Relaxed structures from a DFT study of interstitial Al at the 30° Shockley partial in Si (Fd-3m)

They can include metastable forms and reference structures, such as a clean host or a free molecule. Learned potentials proposed many of the starting structures, and made any amorphous part.

The defect in the perfect supercell (AlSi576, charge +1), relaxed in r2SCAN:
577
Lattice="20.0042 -18.8602 0 20.0042 18.8602 0 0 0 15.3993" pbc="T T T"
Si 20.003 -16.5 0.001
Si 22.226 -15.718 0.001
Si 22.223 -13.36 0.001
Si 15.56 -13.349 0.001
Si 17.783 -12.568 0
Si 24.446 -12.577 0.002
Si 11.114 -10.211 0
Si 17.781 -10.212 0
Si 24.436 -10.219 0.004
Si 13.336 -9.427 0
Si 20.004 -9.428 0
Si 26.655 -9.432 0.012
Si 13.336 -7.071 0
Si 20.004 -7.072 0
Si 26.664 -7.072 0.001
Si 8.89 -6.286 0
Si 15.559 -6.287 0
Si 22.227 -6.285 0
Si 28.888 -6.284 0.018
Si 8.89 -3.93 0
Si 15.56 -3.931 0
Si 22.227 -3.929 0
Si 35.559 -3.919 0.001
Si 4.444 -3.144 0
Si 11.113 -3.146 0
Si 17.783 -3.146 0
Si 24.449 -3.141 0.001
Si 31.093 -3.063 0.043
Si 4.443 -0.788 0
Si 11.113 -0.79 0
Si 17.784 -0.79 0
Si 24.45 -0.783 0
Si 37.786 -0.779 0.001
Si 31.104 -0.721 0.025
Si 0.002 0.002 0.001
Si 6.666 -0.005 0
Si 13.337 -0.007 0
Si 20.006 -0.002 0
Si 26.671 0.006 0.001
Si 33.343 0.021 0.005
Si 13.338 2.349 0.001
Si 6.663 2.351 0.001
Si 20.007 2.355 0
Si 26.672 2.363 0
Si 33.342 2.376 0.003
Si 8.888 3.131 0.001
Si 15.562 3.13 0.001
Si 22.228 3.143 0
Si 28.892 3.156 0.002
Si 35.566 3.156 0.002
Si 8.88 5.487 0.003
Si 15.568 5.486 0.006
Si 22.229 5.5 0
Si 28.894 5.511 0
Si 11.11 6.252 0.004
Si 17.787 6.279 0.002
Si 24.451 6.288 0
Si 31.117 6.293 0
Si 11.1 8.609 0.024
Si 17.79 8.635 0.005
Si 24.451 8.645 0
Si 20.01 9.429 0.001
Si 26.672 9.434 0
Si 20.007 11.786 0.002
Si 26.672 11.79 0
Si 22.229 12.574 0
Si 22.226 14.931 0
Si 17.782 15.72 0
Si 13.373 9.357 0.061
Si 13.369 11.75 0.056
Si 18.893 -15.714 1.926
Si 18.891 -13.357 1.925
Si 25.556 -13.364 1.926
Si 14.448 -12.566 1.926
Si 21.114 -12.573 1.926
Si 14.447 -10.21 1.925
Si 21.11 -10.216 1.927
Si 27.775 -10.225 1.927
Si 10.002 -9.427 1.925
Si 16.67 -9.427 1.925
Si 23.33 -9.43 1.929
Si 10.002 -7.07 1.925
Si 16.671 -7.071 1.925
Si 23.335 -7.073 1.926
Si 30.001 -7.081 1.934
Si 12.225 -6.286 1.925
Si 18.894 -6.287 1.925
Si 25.557 -6.285 1.928
Si 32.216 -6.283 1.938
Si 5.555 -3.929 1.925
Si 12.225 -3.93 1.925
Si 18.895 -3.931 1.924
Si 25.561 -3.927 1.925
Si 32.232 -3.919 1.922
Si 7.779 -3.145 1.925
Si 14.448 -3.147 1.925
Si 21.116 -3.144 1.925
Si 27.783 -3.14 1.926
Si 34.453 -3.135 1.928
Si 1.111 -0.785 1.926
Si 7.778 -0.789 1.925
Si 14.449 -0.791 1.925
Si 21.117 -0.787 1.925
Si 27.783 -0.779 1.926
Si 34.452 -0.776 1.926
Si 3.334 -0.001 1.925
Si 10.001 -0.006 1.925
Si 16.672 -0.007 1.925
Si 23.339 0.001 1.925
Si 29.994 0.039 1.945
Si 36.676 0.006 1.926
Si 10.001 2.35 1.927
Si 16.675 2.349 1.927
Si 3.332 2.356 1.926
Si 23.34 2.358 1.925
Si 30 2.388 1.935
Si 36.674 2.363 1.926
Si 5.555 3.139 1.926
Si 12.225 3.13 1.927
Si 18.895 3.138 1.926
Si 25.561 3.147 1.926
Si 32.228 3.156 1.928
Si 12.228 5.486 1.934
Si 18.898 5.495 1.927
Si 25.562 5.504 1.925
Si 32.229 5.512 1.926
Si 14.458 6.247 1.94
Si 7.775 6.279 1.928
Si 21.119 6.285 1.925
Si 27.783 6.294 1.926
Si 21.12 8.642 1.926
Si 27.784 8.65 1.925
Si 9.992 9.422 1.939
Si 16.691 9.428 1.933
Si 23.341 9.431 1.925
Si 16.677 11.788 1.931
Si 23.339 11.788 1.925
Si 18.899 12.575 1.926
Si 25.561 12.576 1.925
Si 18.893 14.933 1.926
Si 21.116 15.718 1.925
Si 14.491 8.594 1.992
Si 13.336 -7.071 3.85
Si 20.003 -7.073 3.85
Si 8.89 -6.285 3.85
Si 15.559 -6.287 3.85
Si 8.89 -3.929 3.85
Si 15.56 -3.931 3.85
Si 22.227 -3.929 3.85
Si 28.895 -3.927 3.85
Si 4.445 -3.143 3.85
Si 11.113 -3.146 3.85
Si 17.783 -3.148 3.849
Si 31.116 -3.138 3.85
Si 17.785 -0.793 3.849
Si 31.117 -0.777 3.85
Si 20.006 -0.003 3.85
Si 20.008 2.354 3.85
Si 22.228 3.143 3.85
Si 22.23 5.5 3.85
Si 24.451 6.289 3.85
Si 24.452 8.646 3.849
Si 26.673 9.436 3.849
Si 26.672 11.791 3.849
Si 22.227 14.932 3.85
Si 20.003 -16.501 3.85
Si 22.226 -15.717 3.85
Si 15.558 -13.355 3.85
Si 22.224 -13.36 3.85
Si 17.781 -12.571 3.85
Si 24.447 -12.576 3.851
Si 11.113 -10.21 3.85
Si 17.779 -10.215 3.85
Si 24.445 -10.219 3.85
Si 13.336 -9.427 3.85
Si 20.001 -9.43 3.851
Si 26.668 -9.432 3.852
Si 26.669 -7.074 3.851
Si 22.225 -6.286 3.851
Si 28.89 -6.285 3.855
Si 35.565 -3.925 3.851
Si 24.449 -3.142 3.85
Si 4.445 -0.786 3.85
Si 11.114 -0.79 3.85
Si 24.449 -0.784 3.851
Si 37.786 -0.782 3.85
Si 0 0.002 3.85
Si 6.668 -0.003 3.85
Si 13.337 -0.008 3.85
Si 26.67 0.003 3.851
Si 33.34 0.007 3.851
Si 13.339 2.348 3.852
Si 6.666 2.354 3.85
Si 26.672 2.362 3.851
Si 33.34 2.365 3.85
Si 8.89 3.137 3.85
Si 15.565 3.124 3.856
Si 35.563 3.148 3.85
Si 28.889 3.161 3.858
Si 8.889 5.494 3.851
Si 15.57 5.477 3.862
Si 28.892 5.515 3.854
Si 11.112 6.277 3.853
Si 17.787 6.281 3.852
Si 31.117 6.294 3.851
Si 11.116 8.634 3.855
Si 17.795 8.64 3.857
Si 13.334 9.428 3.862
Si 20.014 9.43 3.853
Si 13.341 11.787 3.854
Si 20.008 11.787 3.852
Si 15.561 12.577 3.851
Si 22.229 12.575 3.85
Si 17.783 15.72 3.85
Si 18.892 -15.715 5.775
Si 18.891 -13.358 5.775
Si 25.558 -13.362 5.775
Si 14.447 -12.57 5.775
Si 21.114 -12.573 5.775
Si 14.446 -10.213 5.775
Si 21.113 -10.217 5.775
Si 27.781 -10.221 5.774
Si 10.002 -9.425 5.775
Si 16.668 -9.429 5.775
Si 23.335 -9.431 5.775
Si 10.002 -7.069 5.775
Si 16.67 -7.072 5.775
Si 23.336 -7.073 5.775
Si 30.007 -7.075 5.775
Si 12.225 -6.286 5.775
Si 18.892 -6.288 5.775
Si 25.558 -6.286 5.775
Si 32.226 -6.283 5.775
Si 5.556 -3.928 5.775
Si 12.225 -3.93 5.775
Si 18.894 -3.931 5.775
Si 25.561 -3.928 5.775
Si 32.23 -3.924 5.775
Si 7.779 -3.144 5.775
Si 14.448 -3.148 5.775
Si 21.116 -3.144 5.775
Si 27.783 -3.141 5.775
Si 34.452 -3.138 5.775
Si 1.111 -0.785 5.775
Si 7.779 -0.788 5.775
Si 14.45 -0.792 5.775
Si 21.116 -0.787 5.775
Si 27.784 -0.783 5.775
Si 34.452 -0.78 5.775
Si 3.334 0 5.775
Si 10.002 -0.005 5.775
Si 16.675 -0.014 5.775
Si 23.337 0.001 5.775
Si 30.005 0.006 5.775
Si 36.675 0.004 5.775
Si 16.679 2.339 5.775
Si 3.332 2.357 5.775
Si 10.002 2.352 5.775
Si 23.339 2.358 5.775
Si 30.006 2.365 5.775
Si 36.674 2.361 5.775
Si 5.555 3.141 5.775
Si 12.225 3.134 5.775
Si 18.897 3.138 5.775
Si 25.559 3.146 5.775
Si 32.228 3.15 5.775
Si 12.227 5.491 5.775
Si 18.9 5.496 5.775
Si 25.561 5.504 5.775
Si 32.228 5.507 5.775
Si 7.777 6.282 5.775
Si 14.449 6.278 5.775
Si 21.12 6.285 5.775
Si 27.779 6.301 5.775
Si 14.454 8.637 5.775
Si 21.126 8.642 5.775
Si 27.782 8.655 5.775
Si 9.999 9.427 5.774
Si 16.675 9.43 5.775
Si 23.345 9.432 5.775
Si 16.673 11.787 5.775
Si 23.34 11.789 5.775
Si 18.895 12.575 5.775
Si 25.561 12.576 5.775
Si 18.893 14.933 5.775
Si 21.116 15.718 5.775
Si 20.003 -16.501 7.699
Si 22.226 -15.717 7.699
Si 15.558 -13.355 7.699
Si 22.224 -13.36 7.699
Si 17.781 -12.571 7.699
Si 24.447 -12.576 7.699
Si 11.113 -10.21 7.699
Si 17.779 -10.215 7.699
Si 24.445 -10.219 7.699
Si 13.336 -9.427 7.699
Si 20.001 -9.43 7.698
Si 26.668 -9.432 7.697
Si 13.336 -7.071 7.699
Si 20.003 -7.073 7.699
Si 26.669 -7.074 7.699
Si 8.89 -6.285 7.7
Si 15.559 -6.287 7.7
Si 22.225 -6.286 7.699
Si 28.89 -6.285 7.694
Si 8.89 -3.929 7.7
Si 15.56 -3.931 7.7
Si 22.227 -3.929 7.7
Si 28.895 -3.927 7.7
Si 35.565 -3.925 7.698
Si 4.445 -3.143 7.7
Si 11.113 -3.146 7.7
Si 17.783 -3.148 7.7
Si 24.449 -3.142 7.699
Si 31.116 -3.138 7.7
Si 4.445 -0.786 7.699
Si 11.114 -0.79 7.699
Si 17.785 -0.793 7.701
Si 24.449 -0.784 7.699
Si 31.117 -0.777 7.7
Si 37.786 -0.782 7.699
Si 0 0.002 7.699
Si 6.668 -0.003 7.699
Si 13.337 -0.008 7.699
Si 20.006 -0.003 7.7
Si 26.67 0.003 7.698
Si 33.34 0.007 7.699
Si 13.339 2.348 7.697
Si 6.666 2.354 7.699
Si 20.008 2.354 7.7
Si 26.672 2.362 7.699
Si 33.34 2.365 7.699
Si 8.89 3.137 7.699
Si 15.564 3.124 7.694
Si 22.228 3.143 7.7
Si 35.563 3.148 7.699
Si 28.889 3.161 7.692
Si 8.889 5.494 7.698
Si 15.57 5.478 7.688
Si 22.23 5.5 7.7
Si 28.892 5.515 7.695
Si 11.112 6.277 7.697
Si 17.787 6.281 7.698
Si 24.451 6.289 7.7
Si 31.117 6.294 7.698
Si 11.116 8.633 7.694
Si 17.795 8.64 7.693
Si 24.452 8.646 7.7
Si 13.334 9.428 7.688
Si 20.014 9.43 7.697
Si 26.673 9.436 7.701
Si 13.341 11.787 7.695
Si 20.008 11.787 7.698
Si 26.672 11.791 7.7
Si 15.561 12.577 7.699
Si 22.229 12.575 7.699
Si 22.227 14.932 7.699
Si 17.783 15.72 7.699
Si 18.893 -15.714 9.624
Si 18.891 -13.357 9.624
Si 25.556 -13.364 9.623
Si 14.448 -12.566 9.623
Si 21.113 -12.573 9.623
Si 14.447 -10.21 9.624
Si 21.11 -10.216 9.623
Si 27.774 -10.225 9.622
Si 10.002 -9.427 9.625
Si 16.67 -9.427 9.624
Si 23.33 -9.43 9.62
Si 10.002 -7.07 9.624
Si 16.671 -7.071 9.624
Si 23.335 -7.073 9.624
Si 30.001 -7.081 9.615
Si 12.225 -6.286 9.624
Si 18.894 -6.288 9.625
Si 25.557 -6.285 9.621
Si 32.216 -6.284 9.611
Si 5.555 -3.929 9.624
Si 12.225 -3.93 9.624
Si 18.895 -3.931 9.625
Si 25.561 -3.927 9.624
Si 32.232 -3.919 9.627
Si 7.779 -3.145 9.624
Si 14.448 -3.147 9.624
Si 21.116 -3.144 9.624
Si 27.783 -3.139 9.623
Si 34.453 -3.135 9.622
Si 1.111 -0.785 9.624
Si 7.778 -0.789 9.624
Si 14.449 -0.791 9.624
Si 21.117 -0.787 9.625
Si 27.783 -0.778 9.623
Si 34.452 -0.776 9.623
Si 3.334 -0.001 9.624
Si 10.001 -0.006 9.624
Si 16.672 -0.007 9.624
Si 23.339 0.001 9.624
Si 29.994 0.039 9.604
Si 36.676 0.006 9.624
Si 10.001 2.35 9.623
Si 16.675 2.349 9.623
Si 3.332 2.356 9.624
Si 23.34 2.358 9.625
Si 30 2.388 9.614
Si 36.674 2.363 9.624
Si 5.555 3.139 9.624
Si 12.225 3.13 9.623
Si 18.895 3.138 9.624
Si 25.561 3.147 9.624
Si 32.228 3.156 9.621
Si 12.228 5.486 9.616
Si 18.898 5.495 9.623
Si 25.562 5.504 9.624
Si 32.229 5.512 9.623
Si 14.458 6.247 9.61
Si 7.775 6.279 9.621
Si 21.119 6.285 9.624
Si 27.783 6.294 9.624
Si 14.49 8.594 9.559
Si 21.12 8.642 9.623
Si 27.784 8.65 9.625
Si 9.992 9.421 9.61
Si 16.69 9.428 9.618
Si 23.341 9.431 9.625
Si 16.676 11.788 9.619
Si 23.339 11.788 9.624
Si 18.898 12.575 9.624
Si 25.561 12.576 9.625
Si 18.893 14.933 9.624
Si 21.116 15.718 9.624
Si 20.003 -16.5 11.549
Si 22.226 -15.718 11.548
Si 22.223 -13.36 11.548
Si 15.56 -13.349 11.548
Si 17.783 -12.568 11.549
Si 24.445 -12.577 11.547
Si 11.114 -10.211 11.549
Si 17.781 -10.212 11.549
Si 24.436 -10.219 11.545
Si 13.336 -9.427 11.549
Si 20.004 -9.428 11.549
Si 26.655 -9.432 11.537
Si 13.336 -7.071 11.549
Si 20.004 -7.072 11.549
Si 26.664 -7.072 11.548
Si 8.89 -6.286 11.549
Si 15.559 -6.287 11.549
Si 22.227 -6.285 11.549
Si 28.888 -6.284 11.531
Si 8.89 -3.93 11.549
Si 15.56 -3.931 11.549
Si 22.227 -3.929 11.549
Si 35.559 -3.919 11.549
Si 4.444 -3.144 11.549
Si 11.113 -3.146 11.549
Si 17.783 -3.146 11.549
Si 24.449 -3.141 11.549
Si 31.092 -3.062 11.506
Si 4.443 -0.788 11.549
Si 11.113 -0.79 11.549
Si 17.784 -0.79 11.549
Si 24.45 -0.783 11.549
Si 37.786 -0.779 11.549
Si 31.104 -0.721 11.525
Si 0.001 0.002 11.548
Si 6.666 -0.005 11.549
Si 13.337 -0.007 11.549
Si 20.006 -0.002 11.549
Si 26.671 0.006 11.549
Si 33.343 0.021 11.545
Si 13.338 2.349 11.548
Si 6.663 2.351 11.549
Si 20.007 2.355 11.549
Si 26.672 2.363 11.549
Si 33.342 2.376 11.547
Si 8.887 3.131 11.548
Si 15.562 3.13 11.549
Si 22.228 3.143 11.549
Si 28.892 3.156 11.548
Si 35.566 3.156 11.548
Si 8.88 5.487 11.546
Si 15.568 5.486 11.544
Si 22.229 5.5 11.549
Si 28.894 5.511 11.549
Si 11.11 6.252 11.545
Si 17.787 6.279 11.548
Si 24.451 6.288 11.549
Si 31.117 6.293 11.549
Si 11.099 8.608 11.525
Si 17.79 8.635 11.545
Si 24.451 8.645 11.549
Si 13.372 9.357 11.49
Si 20.01 9.429 11.549
Si 26.672 9.434 11.549
Si 13.369 11.75 11.494
Si 20.007 11.786 11.548
Si 26.672 11.79 11.549
Si 22.229 12.574 11.549
Si 22.226 14.931 11.549
Si 17.782 15.72 11.55
Si 28.896 -3.919 11.553
Si 15.578 12.576 11.553
Si 18.903 -15.701 13.474
Si 25.542 -13.379 13.474
Si 18.897 -13.348 13.474
Si 14.448 -12.568 13.474
Si 21.119 -12.568 13.474
Si 27.701 -10.264 13.474
Si 14.447 -10.211 13.474
Si 21.115 -10.213 13.474
Si 10.002 -9.427 13.474
Si 16.67 -9.428 13.474
Si 23.336 -9.428 13.474
Si 10.002 -7.07 13.474
Si 16.671 -7.071 13.474
Si 23.337 -7.071 13.474
Si 29.942 -7.11 13.474
Si 12.225 -6.286 13.474
Si 18.893 -6.287 13.474
Si 25.559 -6.283 13.474
Al 32.229 -5.952 13.474
Si 5.555 -3.929 13.474
Si 12.225 -3.93 13.474
Si 18.894 -3.931 13.474
Si 25.56 -3.926 13.474
Si 32.229 -3.598 13.474
Si 7.779 -3.145 13.474
Si 14.448 -3.146 13.474
Si 21.116 -3.143 13.474
Si 27.78 -3.135 13.474
Si 34.501 -3.063 13.475
Si 1.108 -0.788 13.474
Si 7.778 -0.789 13.474
Si 14.449 -0.79 13.474
Si 21.117 -0.787 13.474
Si 27.783 -0.776 13.474
Si 34.48 -0.722 13.474
Si 3.33 -0.005 13.474
Si 10.001 -0.007 13.474
Si 16.672 -0.007 13.474
Si 23.339 0.001 13.474
Si 30.001 0.022 13.474
Si 36.699 0.038 13.474
Si 3.325 2.35 13.474
Si 10 2.35 13.474
Si 16.674 2.349 13.474
Si 23.34 2.358 13.474
Si 30.003 2.376 13.474
Si 36.686 2.387 13.474
Si 5.547 3.128 13.474
Si 12.225 3.127 13.474
Si 18.895 3.138 13.474
Si 25.561 3.147 13.475
Si 32.229 3.153 13.474
Si 12.225 5.483 13.474
Si 18.898 5.496 13.475
Si 25.562 5.504 13.474
Si 32.229 5.51 13.474
Si 7.76 6.249 13.474
Si 14.454 6.252 13.475
Si 21.119 6.285 13.475
Si 27.782 6.294 13.474
Si 14.476 8.608 13.475
Si 21.119 8.642 13.474
Si 27.783 8.65 13.474
Si 9.929 9.357 13.474
Si 16.689 9.421 13.475
Si 23.34 9.431 13.474
Si 12.224 10.541 13.475
Si 16.682 11.779 13.474
Si 23.339 11.788 13.474
Si 18.901 12.574 13.474
Si 25.561 12.575 13.474
Si 18.891 14.931 13.474
Si 21.114 15.716 13.474
Si 28.896 -3.919 15.395
Si 15.578 12.576 15.396
